Relaxed surfaces of Nb2Mn4O9 (P-3c1)

Miller indices refer to the conventional cell with roughly a = 5.3 Å, c = 14.3 Å. A slab's termination, or an adsorbate's site, needn't be the most stable one. Unless it was free, the lattice is the bulk crystal's, which may come from another functional.

A (0001) slab with OH added as an adsorbate (1 H, 8 Mn, 4 Nb and 19 O atoms, net moment 1 μB), relaxed in r2SCAN+U with the first 10 atoms held:
32
Lattice="5.3211 0 0 -2.6605 4.6082 0 0 0 28.5766" pbc="T T F"
Mn -0.005 3.07 6.748
O 1.681 0.113 7.108
O 4.375 1.401 7.103
O 1.912 3.087 7.109
Nb 2.655 4.607 7.935
Mn 2.656 1.535 8.532
O 3.817 0.003 9.451
O 0.745 1.293 9.453
O 3.404 3.309 9.452
Mn -0.004 3.071 10.265
Nb 2.658 4.608 10.986
O -0.744 1.542 11.817
O 1.684 3.196 11.811
O -0.957 4.478 11.814
Mn 2.656 1.536 12.758
Mn -0.001 3.073 13.327
O 3.391 3.059 14.248
O 3.6 0.138 14.271
O 0.972 1.419 14.269
Nb 2.659 4.603 15.064
Mn 2.646 1.533 15.872
O -0.731 1.318 16.621
O 1.883 3.342 16.607
O -1.186 4.564 16.601
Mn -0.013 3.079 17.544
Nb 5.287 0.011 18.111
O 0.954 1.459 18.881
O 3.461 3.133 18.932
O 0.907 4.591 18.896
Mn 2.688 1.54 19.678
O 3.579 1.549 21.232
H -1.199 2.326 21.402

A (0001) slab with O added as an adsorbate (8 Mn, 4 Nb and 19 O atoms, net moment 2 μB), relaxed in r2SCAN+U with the first 10 atoms held:
31
Lattice="5.3211 0 0 -2.6605 4.6082 0 0 0 28.5766" pbc="T T F"
Mn -0.005 3.07 6.748
O 1.681 0.113 7.108
O 4.375 1.401 7.103
O 1.912 3.087 7.109
Nb 2.655 4.607 7.935
Mn 2.656 1.535 8.532
O 3.817 0.003 9.451
O 0.745 1.293 9.453
O 3.404 3.309 9.452
Mn -0.004 3.071 10.265
Nb 2.658 4.607 10.986
O -0.743 1.541 11.818
O 1.686 3.196 11.811
O -0.956 4.475 11.814
Mn 2.656 1.536 12.759
Mn -0.003 3.071 13.328
O 3.603 0.131 14.269
O 0.978 1.412 14.26
O 3.395 3.051 14.262
Nb -2.659 4.608 15.063
Mn 2.662 1.524 15.877
O -0.707 1.299 16.609
O 1.874 3.33 16.613
O -1.174 4.546 16.601
Mn -0.008 3.049 17.552
Nb 2.657 4.566 18.105
O 3.583 0.054 18.899
O 0.95 1.439 18.874
O 3.486 3.076 18.885
Mn 2.64 1.496 19.687
O 2.818 1.886 21.217

A (0001) slab with O added as an adsorbate (8 Mn, 4 Nb and 19 O atoms, net moment 2 μB), relaxed in r2SCAN+U with the first 10 atoms held:
31
Lattice="5.3211 0 0 -2.6605 4.6082 0 0 0 28.5766" pbc="T T F"
Mn -0.005 3.07 6.748
O 1.681 0.113 7.108
O 4.375 1.401 7.103
O 1.912 3.087 7.109
Nb 2.655 4.607 7.935
Mn 2.656 1.535 8.532
O 3.817 0.003 9.451
O 0.745 1.293 9.453
O 3.404 3.309 9.452
Mn -0.004 3.071 10.265
Nb 2.658 4.607 10.986
O -0.744 1.542 11.817
O 1.685 3.196 11.812
O -0.957 4.477 11.814
Mn 2.656 1.535 12.759
Mn -0.002 3.071 13.328
O 3.599 0.138 14.269
O 0.972 1.417 14.268
O 3.392 3.056 14.255
Nb 2.657 4.604 15.063
Mn 2.643 1.532 15.877
O -0.725 1.315 16.613
O 1.863 3.344 16.604
O -1.188 4.562 16.605
Mn -0.029 3.08 17.553
Nb 5.271 0.007 18.104
O 3.568 0.043 18.882
O 0.909 1.467 18.89
O 3.421 3.062 18.884
Mn 2.617 1.559 19.688
O 2.87 1.195 21.213

A (0001) slab with O2H added as an adsorbate (1 H, 8 Mn, 4 Nb and 20 O atoms, net moment 1 μB), relaxed in r2SCAN+U with the first 10 atoms held:
33
Lattice="5.3211 0 0 -2.6605 4.6082 0 0 0 28.5766" pbc="T T F"
Mn -0.005 3.07 6.748
O 1.681 0.113 7.108
O 4.375 1.401 7.103
O 1.912 3.087 7.109
Nb 2.655 4.607 7.935
Mn 2.656 1.535 8.532
O 3.817 0.003 9.451
O 0.745 1.293 9.453
O 3.404 3.309 9.452
Mn -0.004 3.071 10.265
Nb 2.66 4.607 10.986
O -0.742 1.541 11.818
O 1.687 3.196 11.813
O -0.954 4.476 11.813
Mn 2.661 1.536 12.759
Mn 0.001 3.069 13.326
O 3.609 0.125 14.273
O 0.982 1.408 14.254
O 3.403 3.049 14.265
Nb 0.009 0.001 15.065
Mn 2.674 1.518 15.874
O -0.698 1.291 16.607
O 1.892 3.31 16.621
O -1.168 4.553 16.603
Mn 0 3.046 17.542
Nb 2.669 4.55 18.11
O 3.585 0.03 18.894
O 0.91 1.419 18.925
O -1.776 3.102 18.913
Mn 2.627 1.459 19.712
O 2.184 2.281 21.317
H -1.258 2.631 21.419
O 3.529 1.826 21.548

A (0001) slab (8 Mn, 4 Nb and 18 O atoms), relaxed in r2SCAN+U with the first 10 atoms held:
30
Lattice="5.3211 0 0 -2.6605 4.6082 0 0 0 28.5766" pbc="T T F"
Mn -0.005 3.07 6.748
O 1.681 0.113 7.108
O 4.375 1.401 7.103
O 1.912 3.087 7.109
Nb 2.655 4.607 7.935
Mn 2.656 1.535 8.532
O 3.817 0.003 9.451
O 0.745 1.293 9.453
O 3.404 3.309 9.452
Mn -0.004 3.071 10.265
Nb 2.658 4.606 10.987
O -0.745 1.541 11.815
O 1.687 3.194 11.812
O -0.956 4.473 11.813
Mn 2.657 1.534 12.751
Mn -0.002 3.065 13.329
O 3.611 0.125 14.268
O 0.968 1.404 14.267
O 3.401 3.057 14.264
Nb 2.658 4.6 15.093
Mn 2.66 1.526 15.814
O 4.574 1.289 16.628
O 1.913 3.302 16.628
O -1.162 4.595 16.629
Mn 0.001 3.061 17.551
Nb 2.663 4.596 18.144
O 0.745 1.507 18.971
O -1.718 3.194 18.977
O 0.975 4.483 18.971
Mn 2.661 1.524 19.334
